Relaxed structures from a DFT study of SiH4 adsorbed on bare NiSi(010), in the setting Pnma, whose b is the shortest axis

They can include metastable forms and reference structures, such as a clean host or a free molecule. Learned potentials proposed many of the starting structures, and made any amorphous part.

A slab (H4Ni40Si41), relaxed in r2SCAN+rVV10 with the first 32 atoms held:
85
Lattice="10.1792 0 0 0 11.0949 0 0 0 24" pbc="T T F"
Si 4.181 0.468 5
Si 9.271 0.468 5
Si 1.636 2.305 5
Si 6.726 2.305 5
Ni 5.048 3.819 5
Ni 10.138 3.819 5
Ni 2.503 4.502 5
Ni 7.593 4.502 5
Si 4.181 6.016 5
Si 9.271 6.016 5
Si 1.636 7.853 5
Si 6.726 7.853 5
Ni 5.048 9.367 5
Ni 10.138 9.367 5
Ni 2.503 10.049 5
Ni 7.593 10.049 5
Ni 2.586 1.046 6.674
Ni 7.676 1.046 6.674
Ni 0.041 1.728 6.674
Ni 5.131 1.728 6.674
Si 3.453 3.242 6.674
Si 8.543 3.242 6.674
Si 0.908 5.079 6.674
Si 5.998 5.079 6.674
Ni 2.586 6.593 6.674
Ni 7.676 6.593 6.674
Ni 0.041 7.276 6.674
Ni 5.131 7.276 6.674
Si 3.453 8.79 6.674
Si 8.543 8.79 6.674
Si 0.908 10.627 6.674
Si 5.998 10.627 6.674
Si 4.172 5.844 8.204
Si 9.266 5.842 8.192
Si 1.644 8.025 8.184
Si 6.723 8.017 8.197
Ni 10.101 9.455 8.322
Si 4.169 0.567 8.421
Si 9.256 0.551 8.403
Si 1.618 2.199 8.405
Si 6.722 2.209 8.422
Ni 5.034 3.723 8.378
Ni 10.118 3.723 8.375
Ni 2.457 4.384 8.408
Ni 7.566 4.399 8.379
Ni 5.016 9.466 8.363
Ni 2.485 10.146 8.381
Ni 7.565 10.145 8.367
Ni 2.564 6.611 9.618
Ni 7.678 6.623 9.635
Ni 0.034 7.275 9.584
Ni 5.131 7.253 9.641
Si 5.983 5.163 9.922
Si 3.425 8.697 9.916
Si 8.523 8.738 9.912
Si 0.818 5.165 9.971
Ni 2.528 1.074 10.219
Ni 7.647 1.11 10.239
Ni 0.001 1.618 10.207
Ni 5.088 1.676 10.239
Si 3.474 3.297 10.202
Si 8.703 3.362 10.232
Si 0.913 10.511 10.158
Si 6.051 10.551 10.184
Ni 2.458 4.945 11.49
Ni 7.588 4.944 11.511
Si 9.314 6.548 11.549
Ni 5.011 8.929 11.521
Ni 10.099 8.894 11.544
Si 4.123 0.008 11.612
Si 1.515 2.746 11.594
Si 6.696 2.774 11.561
Ni 4.979 4.176 11.604
Si 4.267 6.398 11.595
Si 1.738 7.445 11.593
Si 6.808 7.458 11.603
Ni 2.423 9.678 11.593
Ni 7.531 9.675 11.627
Si 9.234 0.012 11.66
Ni 10.096 4.355 11.932
H 1.751 2.164 13.118
H 9.496 4.386 13.381
Si 0.541 3.245 13.754
H 9.922 2.134 14.33
H 1.426 3.852 14.774

A slab (H4Ni40Si41), relaxed in r2SCAN+rVV10 with the first 32 atoms held:
85
Lattice="10.1792 0 0 0 11.0949 0 0 0 24" pbc="T T F"
Si 4.181 0.468 5
Si 9.271 0.468 5
Si 1.636 2.305 5
Si 6.726 2.305 5
Ni 5.048 3.819 5
Ni 10.138 3.819 5
Ni 2.503 4.502 5
Ni 7.593 4.502 5
Si 4.181 6.016 5
Si 9.271 6.016 5
Si 1.636 7.853 5
Si 6.726 7.853 5
Ni 5.048 9.367 5
Ni 10.138 9.367 5
Ni 2.503 10.049 5
Ni 7.593 10.049 5
Ni 2.586 1.046 6.674
Ni 7.676 1.046 6.674
Ni 0.041 1.728 6.674
Ni 5.131 1.728 6.674
Si 3.453 3.242 6.674
Si 8.543 3.242 6.674
Si 0.908 5.079 6.674
Si 5.998 5.079 6.674
Ni 2.586 6.593 6.674
Ni 7.676 6.593 6.674
Ni 0.041 7.276 6.674
Ni 5.131 7.276 6.674
Si 3.453 8.79 6.674
Si 8.543 8.79 6.674
Si 0.908 10.627 6.674
Si 5.998 10.627 6.674
Si 4.195 5.843 8.194
Si 9.28 5.892 8.225
Si 1.615 8.015 8.19
Si 6.723 8.014 8.212
Ni 10.097 9.45 8.332
Si 4.168 0.557 8.411
Si 9.26 0.567 8.418
Si 1.609 2.211 8.4
Si 6.723 2.201 8.432
Ni 5.033 3.717 8.387
Ni 10.12 3.742 8.373
Ni 2.474 4.391 8.373
Ni 7.573 4.415 8.352
Ni 5.003 9.463 8.377
Ni 2.479 10.13 8.367
Ni 7.578 10.141 8.385
Ni 2.593 6.609 9.578
Ni 7.677 6.626 9.661
Ni 0.054 7.279 9.716
Ni 5.11 7.267 9.657
Si 0.894 5.154 9.919
Si 5.979 5.165 9.904
Si 3.368 8.726 9.979
Si 8.568 8.748 9.957
Ni 2.541 1.052 10.155
Ni 0.031 1.676 10.238
Ni 5.088 1.67 10.243
Si 3.416 3.265 10.191
Si 8.592 3.297 10.151
Si 0.887 10.515 10.152
Si 6.069 10.553 10.16
Ni 7.651 1.103 10.274
Ni 2.466 4.945 11.505
Ni 7.563 4.893 11.499
Ni 5.02 8.976 11.497
Si 4.114 0 11.552
Si 6.688 2.735 11.63
Ni 4.971 4.13 11.552
Ni 10.079 4.158 11.595
Si 4.309 6.353 11.598
Si 9.328 6.357 11.607
Si 1.79 7.366 11.556
Si 6.811 7.501 11.59
Ni 7.566 9.729 11.618
Si 9.283 0.128 11.728
Si 1.599 2.666 11.746
Ni 10.085 8.697 11.784
Ni 2.351 9.708 11.759
H 1.981 2.077 13.074
Si 0.506 10.292 13.342
H 2.107 10.371 13.263
H 10.124 8.743 13.387
H 0.35 10.495 14.807

A slab (H4Ni40Si41), relaxed in rev-vdW-DF2 with the first 32 atoms held:
85
Lattice="10.2708 0 0 0 11.1947 0 0 0 24.216" pbc="T T F"
Si 4.219 0.472 5.045
Si 9.354 0.472 5.045
Si 1.651 2.326 5.045
Si 6.787 2.326 5.045
Ni 5.093 3.853 5.045
Ni 10.229 3.853 5.045
Ni 2.526 4.543 5.045
Ni 7.661 4.543 5.045
Si 4.219 6.07 5.045
Si 9.354 6.07 5.045
Si 1.651 7.924 5.045
Si 6.787 7.924 5.045
Ni 5.093 9.451 5.045
Ni 10.229 9.451 5.045
Ni 2.526 10.139 5.045
Ni 7.661 10.139 5.045
Ni 2.609 1.055 6.734
Ni 7.745 1.055 6.734
Ni 0.041 1.744 6.734
Ni 5.177 1.744 6.734
Si 3.484 3.271 6.734
Si 8.62 3.271 6.734
Si 0.916 5.125 6.734
Si 6.052 5.125 6.734
Ni 2.609 6.652 6.734
Ni 7.745 6.652 6.734
Ni 0.041 7.341 6.734
Ni 5.177 7.341 6.734
Si 3.484 8.869 6.734
Si 8.62 8.869 6.734
Si 0.916 10.723 6.734
Si 6.052 10.723 6.734
Si 4.205 0.484 8.418
Si 9.331 0.463 8.399
Si 1.647 2.335 8.418
Si 6.742 2.324 8.413
Ni 5.066 3.849 8.412
Ni 10.222 3.849 8.426
Ni 2.509 4.532 8.409
Ni 7.631 4.533 8.427
Si 4.181 6.039 8.38
Si 9.336 6.046 8.4
Si 1.637 7.927 8.405
Si 6.789 7.951 8.379
Ni 5.08 9.468 8.391
Ni 10.215 9.453 8.421
Ni 2.511 10.146 8.401
Ni 7.646 10.142 8.42
Ni 5.172 7.343 9.954
Ni 2.612 1.083 10.096
Ni 7.714 1.071 10.083
Ni 0.01 1.721 10.073
Si 8.632 3.277 10.099
Si 0.975 5.111 10.134
Si 6.009 5.12 10.133
Ni 2.609 6.665 10.098
Ni 7.719 6.659 10.059
Ni 0.039 7.308 10.068
Si 8.624 8.837 10.097
Si 3.493 8.879 10.075
Si 0.944 10.728 10.107
Si 6.046 10.696 10.116
Ni 5.16 1.724 10.155
Si 3.531 3.32 10.172
Ni 10.193 3.869 11.643
Ni 7.624 4.566 11.633
Ni 10.194 9.436 11.631
Ni 7.611 10.091 11.644
Si 9.34 0.362 11.706
Si 1.612 2.38 11.685
Si 6.806 2.446 11.71
Si 9.359 6.02 11.72
Si 4.278 6.194 11.725
Si 6.794 7.932 11.744
Si 1.661 7.989 11.733
Ni 5.049 9.379 11.66
Ni 2.49 10.113 11.659
Si 4.233 0.337 11.758
Ni 2.552 4.548 11.849
Ni 5.056 3.959 11.897
H 5.149 3.468 13.424
H 2.201 4.859 13.386
Si 3.641 4.068 13.831
H 3.123 2.853 14.534
H 4.071 5.078 14.841

A slab (H4Ni40Si41), relaxed in vdW-DF2 with the first 32 atoms held:
85
Lattice="10.5823 0 0 0 11.5342 0 0 0 24.9504" pbc="T T F"
Si 4.347 0.486 5.198
Si 9.638 0.486 5.198
Si 1.701 2.396 5.198
Si 6.992 2.396 5.198
Ni 5.248 3.97 5.198
Ni 10.54 3.97 5.198
Ni 2.602 4.68 5.198
Ni 7.894 4.68 5.198
Si 4.347 6.254 5.198
Si 9.638 6.254 5.198
Si 1.701 8.164 5.198
Si 6.992 8.164 5.198
Ni 5.248 9.738 5.198
Ni 10.54 9.738 5.198
Ni 2.602 10.447 5.198
Ni 7.894 10.447 5.198
Ni 2.688 1.087 6.938
Ni 7.98 1.087 6.938
Ni 0.043 1.796 6.938
Ni 5.334 1.796 6.938
Si 3.59 3.37 6.938
Si 8.881 3.37 6.938
Si 0.944 5.28 6.938
Si 6.236 5.28 6.938
Ni 2.688 6.854 6.938
Ni 7.98 6.854 6.938
Ni 0.043 7.564 6.938
Ni 5.334 7.564 6.938
Si 3.59 9.138 6.938
Si 8.881 9.138 6.938
Si 0.944 11.048 6.938
Si 6.236 11.048 6.938
Si 9.6 0.458 8.629
Si 1.68 2.43 8.647
Si 6.926 2.419 8.643
Si 4.288 6.212 8.618
Si 9.601 6.222 8.642
Si 1.667 8.176 8.648
Si 6.983 8.196 8.628
Ni 5.254 9.778 8.645
Ni 2.603 10.42 8.65
Si 4.317 0.478 8.654
Ni 5.234 4.003 8.669
Ni 10.549 4 8.681
Ni 2.6 4.645 8.663
Ni 7.883 4.646 8.675
Ni 10.543 9.764 8.67
Ni 7.898 10.415 8.668
Ni 5.306 7.537 10.235
Ni 7.933 1.136 10.349
Ni 10.576 1.744 10.348
Ni 2.672 1.149 10.363
Ni 5.297 1.753 10.438
Si 8.9 3.335 10.382
Si 1.04 5.291 10.448
Si 6.21 5.301 10.442
Ni 2.664 6.902 10.409
Ni 7.935 6.887 10.381
Ni 0.022 7.493 10.373
Si 3.613 9.114 10.368
Si 8.905 9.068 10.391
Si 0.984 11.096 10.391
Si 6.242 11.076 10.397
Si 3.65 3.388 10.476
Ni 10.518 3.977 11.907
Ni 7.87 4.661 11.92
Ni 5.226 9.72 11.924
Ni 10.52 9.762 11.902
Ni 2.586 10.419 11.925
Ni 7.865 10.401 11.904
Si 9.607 0.356 12.035
Si 1.641 2.462 11.999
Si 6.998 2.531 12.032
Si 9.627 6.129 12.043
Si 4.386 6.323 12.015
Si 4.344 0.338 12.095
Si 6.98 8.245 12.078
Si 1.683 8.288 12.07
Ni 5.23 4.094 12.207
Ni 2.658 4.62 12.191
H 5.166 3.602 13.806
H 2.375 4.93 13.791
Si 3.746 4.178 14.296
H 3.222 2.992 15.013
H 4.199 5.203 15.261

A slab (H4Ni40Si41), relaxed in RPBE with the first 32 atoms held:
85
Lattice="10.3644 0 0 0 11.2968 0 0 0 24.4368" pbc="T T F"
Si 4.257 0.476 5.091
Si 9.44 0.476 5.091
Si 1.666 2.347 5.091
Si 6.848 2.347 5.091
Ni 5.14 3.889 5.091
Ni 10.322 3.889 5.091
Ni 2.549 4.584 5.091
Ni 7.731 4.584 5.091
Si 4.257 6.125 5.091
Si 9.44 6.125 5.091
Si 1.666 7.996 5.091
Si 6.848 7.996 5.091
Ni 5.14 9.537 5.091
Ni 10.322 9.537 5.091
Ni 2.549 10.232 5.091
Ni 7.731 10.232 5.091
Ni 2.633 1.065 6.795
Ni 7.816 1.065 6.795
Ni 0.042 1.759 6.795
Ni 5.224 1.759 6.795
Si 3.516 3.301 6.795
Si 8.699 3.301 6.795
Si 0.924 5.171 6.795
Si 6.107 5.171 6.795
Ni 2.633 6.713 6.795
Ni 7.816 6.713 6.795
Ni 0.042 7.408 6.795
Ni 5.224 7.408 6.795
Si 3.516 8.95 6.795
Si 8.699 8.95 6.795
Si 0.924 10.82 6.795
Si 6.107 10.82 6.795
Si 4.233 5.962 8.341
Si 6.858 8.173 8.331
Si 9.436 5.957 8.354
Si 1.683 8.123 8.378
Si 9.424 0.559 8.546
Ni 5.107 3.804 8.525
Ni 10.31 3.796 8.539
Ni 2.515 4.49 8.508
Ni 7.68 4.481 8.524
Ni 5.104 9.646 8.486
Ni 10.303 9.623 8.507
Ni 2.529 10.313 8.51
Ni 7.709 10.33 8.533
Si 4.233 0.581 8.564
Si 1.664 2.258 8.569
Si 6.814 2.251 8.562
Ni 5.223 7.407 9.748
Ni 7.792 6.729 9.811
Ni 0.045 7.374 9.83
Ni 2.654 6.714 9.918
Si 0.947 5.238 10.132
Si 6.016 5.252 10.149
Si 3.504 8.902 10.099
Si 8.68 8.859 10.084
Si 8.739 3.38 10.329
Si 0.976 10.734 10.348
Si 6.112 10.736 10.341
Ni 2.594 1.123 10.409
Ni 7.749 1.121 10.414
Ni 5.165 1.71 10.416
Ni 10.339 1.696 10.378
Si 3.593 3.458 10.408
Si 1.582 2.776 11.739
Si 6.768 2.841 11.741
Ni 7.69 4.999 11.707
Ni 10.273 9.11 11.739
Si 4.214 0.031 11.846
Si 9.386 0.025 11.786
Ni 10.25 4.249 11.808
Si 9.504 6.516 11.801
Si 4.385 6.652 11.752
Si 6.992 7.629 11.809
Si 1.745 7.662 11.82
Ni 5.115 9.078 11.752
Ni 2.487 9.883 11.837
Ni 7.657 9.885 11.788
Ni 2.531 5.127 12.01
Ni 5.055 4.354 12.068
H 5.136 3.875 13.611
H 2.208 5.247 13.574
Si 3.646 4.488 14.011
H 3.104 3.267 14.687
H 4.066 5.47 15.057

A slab (H4Ni40Si41), relaxed in rev-vdW-DF2 with the first 32 atoms held:
85
Lattice="10.2708 0 0 0 11.1947 0 0 0 24.216" pbc="T T F"
Si 4.219 0.472 5.045
Si 9.354 0.472 5.045
Si 1.651 2.326 5.045
Si 6.787 2.326 5.045
Ni 5.093 3.853 5.045
Ni 10.229 3.853 5.045
Ni 2.526 4.543 5.045
Ni 7.661 4.543 5.045
Si 4.219 6.07 5.045
Si 9.354 6.07 5.045
Si 1.651 7.924 5.045
Si 6.787 7.924 5.045
Ni 5.093 9.451 5.045
Ni 10.229 9.451 5.045
Ni 2.526 10.139 5.045
Ni 7.661 10.139 5.045
Ni 2.609 1.055 6.734
Ni 7.745 1.055 6.734
Ni 0.041 1.744 6.734
Ni 5.177 1.744 6.734
Si 3.484 3.271 6.734
Si 8.62 3.271 6.734
Si 0.916 5.125 6.734
Si 6.052 5.125 6.734
Ni 2.609 6.652 6.734
Ni 7.745 6.652 6.734
Ni 0.041 7.341 6.734
Ni 5.177 7.341 6.734
Si 3.484 8.869 6.734
Si 8.62 8.869 6.734
Si 0.916 10.723 6.734
Si 6.052 10.723 6.734
Si 4.227 5.914 8.28
Si 9.348 5.964 8.309
Si 1.618 8.07 8.273
Si 6.771 8.064 8.299
Ni 10.207 3.785 8.441
Ni 2.497 4.433 8.441
Ni 7.64 4.46 8.421
Ni 5.048 9.542 8.444
Ni 10.189 9.534 8.404
Ni 2.499 10.21 8.434
Si 4.191 0.558 8.479
Si 9.328 0.571 8.486
Si 1.609 2.234 8.469
Si 6.769 2.226 8.499
Ni 5.077 3.761 8.453
Ni 7.643 10.222 8.452
Ni 2.616 6.672 9.686
Ni 7.742 6.691 9.787
Ni 0.051 7.338 9.827
Ni 5.156 7.327 9.787
Si 0.91 5.195 9.998
Si 6.046 5.197 9.992
Si 8.655 8.839 10.041
Si 3.415 8.816 10.063
Ni 2.564 1.061 10.226
Si 8.67 3.325 10.226
Si 0.901 10.61 10.235
Si 6.116 10.657 10.229
Ni 7.719 1.112 10.342
Ni 0.032 1.697 10.311
Ni 5.136 1.691 10.31
Si 3.45 3.296 10.269
Ni 5.026 4.134 11.644
Ni 7.636 4.888 11.604
Ni 2.486 4.97 11.611
Ni 5.067 9.114 11.605
Si 4.149 0.051 11.678
Si 6.749 2.719 11.746
Ni 10.173 4.183 11.685
Si 4.359 6.357 11.729
Si 9.401 6.39 11.731
Si 1.819 7.466 11.673
Si 6.875 7.635 11.713
Ni 7.642 9.859 11.701
Si 9.371 0.153 11.816
Si 1.608 2.678 11.833
Ni 2.383 9.816 11.846
Ni 10.171 8.771 11.894
H 2.002 2.077 13.163
Si 0.511 10.411 13.445
H 2.121 10.467 13.37
H 10.227 8.853 13.512
H 0.346 10.64 14.916

A slab (H4Ni40Si41), relaxed in vdW-DF2 with the first 32 atoms held:
85
Lattice="10.5823 0 0 0 11.5342 0 0 0 24.9504" pbc="T T F"
Si 4.347 0.486 5.198
Si 9.638 0.486 5.198
Si 1.701 2.396 5.198
Si 6.992 2.396 5.198
Ni 5.248 3.97 5.198
Ni 10.54 3.97 5.198
Ni 2.602 4.68 5.198
Ni 7.894 4.68 5.198
Si 4.347 6.254 5.198
Si 9.638 6.254 5.198
Si 1.701 8.164 5.198
Si 6.992 8.164 5.198
Ni 5.248 9.738 5.198
Ni 10.54 9.738 5.198
Ni 2.602 10.447 5.198
Ni 7.894 10.447 5.198
Ni 2.688 1.087 6.938
Ni 7.98 1.087 6.938
Ni 0.043 1.796 6.938
Ni 5.334 1.796 6.938
Si 3.59 3.37 6.938
Si 8.881 3.37 6.938
Si 0.944 5.28 6.938
Si 6.236 5.28 6.938
Ni 2.688 6.854 6.938
Ni 7.98 6.854 6.938
Ni 0.043 7.564 6.938
Ni 5.334 7.564 6.938
Si 3.59 9.138 6.938
Si 8.881 9.138 6.938
Si 0.944 11.048 6.938
Si 6.236 11.048 6.938
Si 4.319 0.472 8.642
Si 1.655 2.405 8.645
Si 4.313 6.206 8.629
Si 9.599 6.217 8.62
Si 1.665 8.215 8.625
Si 6.956 8.201 8.619
Si 9.613 0.502 8.683
Si 6.979 2.393 8.674
Ni 5.256 3.978 8.656
Ni 10.539 3.984 8.665
Ni 2.605 4.627 8.702
Ni 7.893 4.638 8.651
Ni 5.249 9.774 8.65
Ni 10.54 9.799 8.696
Ni 2.606 10.433 8.661
Ni 7.902 10.442 8.655
Si 0.928 5.373 10.344
Ni 2.657 6.912 10.324
Ni 7.939 6.892 10.312
Ni 5.307 7.505 10.327
Ni 10.581 7.534 10.315
Si 8.86 9.072 10.342
Ni 2.671 1.126 10.355
Ni 5.32 1.742 10.384
Si 3.605 3.284 10.439
Si 8.904 3.326 10.401
Si 6.25 5.321 10.358
Si 3.618 9.078 10.359
Si 0.948 11.133 10.443
Si 6.279 11.093 10.389
Ni 7.973 1.147 10.479
Ni 0.029 1.753 10.492
Ni 2.561 4.72 11.813
Ni 10.47 9.73 11.839
Ni 5.226 4.021 11.908
Ni 10.498 4.078 11.884
Ni 7.869 4.689 11.889
Ni 5.257 9.712 11.874
Ni 2.587 10.388 11.882
Ni 7.855 10.357 11.898
Si 4.341 0.303 12.012
Si 4.327 6.162 12.025
Si 1.653 8.273 12.004
Si 6.959 2.542 12.092
Si 1.669 2.573 12.084
Si 9.601 6.206 12.063
Si 6.992 8.207 12.076
Si 9.581 0.362 12.195
H 1.961 1.916 13.394
Si 9.743 1.028 14.487
H 9.749 2.504 14.66
H 0.394 0.466 15.091
H 8.569 0.464 15.201

A slab (H4Ni40Si41), relaxed in RPBE with the first 32 atoms held:
85
Lattice="10.3644 0 0 0 11.2968 0 0 0 24.4368" pbc="T T F"
Si 4.257 0.476 5.091
Si 9.44 0.476 5.091
Si 1.666 2.347 5.091
Si 6.848 2.347 5.091
Ni 5.14 3.889 5.091
Ni 10.322 3.889 5.091
Ni 2.549 4.584 5.091
Ni 7.731 4.584 5.091
Si 4.257 6.125 5.091
Si 9.44 6.125 5.091
Si 1.666 7.996 5.091
Si 6.848 7.996 5.091
Ni 5.14 9.537 5.091
Ni 10.322 9.537 5.091
Ni 2.549 10.232 5.091
Ni 7.731 10.232 5.091
Ni 2.633 1.065 6.795
Ni 7.816 1.065 6.795
Ni 0.042 1.759 6.795
Ni 5.224 1.759 6.795
Si 3.516 3.301 6.795
Si 8.699 3.301 6.795
Si 0.924 5.171 6.795
Si 6.107 5.171 6.795
Ni 2.633 6.713 6.795
Ni 7.816 6.713 6.795
Ni 0.042 7.408 6.795
Ni 5.224 7.408 6.795
Si 3.516 8.95 6.795
Si 8.699 8.95 6.795
Si 0.924 10.82 6.795
Si 6.107 10.82 6.795
Si 4.267 5.929 8.326
Si 1.642 8.175 8.325
Si 6.843 8.18 8.343
Si 9.449 5.983 8.361
Ni 5.123 3.771 8.545
Ni 10.3 3.801 8.524
Ni 2.513 4.455 8.523
Ni 7.707 4.481 8.506
Ni 10.277 9.633 8.483
Ni 5.09 9.652 8.532
Ni 2.521 10.321 8.525
Ni 7.714 10.339 8.539
Si 4.24 0.578 8.562
Si 9.429 0.592 8.576
Si 1.633 2.24 8.554
Si 6.846 2.228 8.59
Ni 2.635 6.729 9.722
Ni 7.814 6.751 9.797
Ni 5.198 7.395 9.79
Ni 0.052 7.406 9.867
Si 0.911 5.245 10.085
Si 6.087 5.265 10.066
Si 3.429 8.878 10.147
Si 8.723 8.905 10.122
Ni 2.584 1.072 10.345
Si 8.754 3.364 10.342
Si 0.897 10.704 10.339
Ni 0.031 1.711 10.44
Ni 5.177 1.695 10.434
Si 3.475 3.328 10.383
Si 6.192 10.736 10.355
Ni 7.791 1.126 10.477
Ni 7.697 5.005 11.699
Ni 2.51 5.058 11.715
Si 1.822 7.495 11.739
Ni 5.117 9.106 11.7
Si 4.181 11.264 11.722
Si 6.801 2.808 11.808
Ni 5.059 4.229 11.756
Ni 10.267 4.246 11.807
Si 4.396 6.49 11.785
Si 9.508 6.473 11.801
Si 6.959 7.625 11.78
Ni 7.714 9.888 11.831
Si 9.468 0.099 11.931
Si 1.63 2.732 11.945
Ni 10.259 8.827 12.002
Ni 2.388 9.864 11.964
H 2.031 2.17 13.289
H 2.108 10.525 13.511
H 10.334 8.906 13.64
Si 0.503 10.465 13.588
H 0.332 10.697 15.061
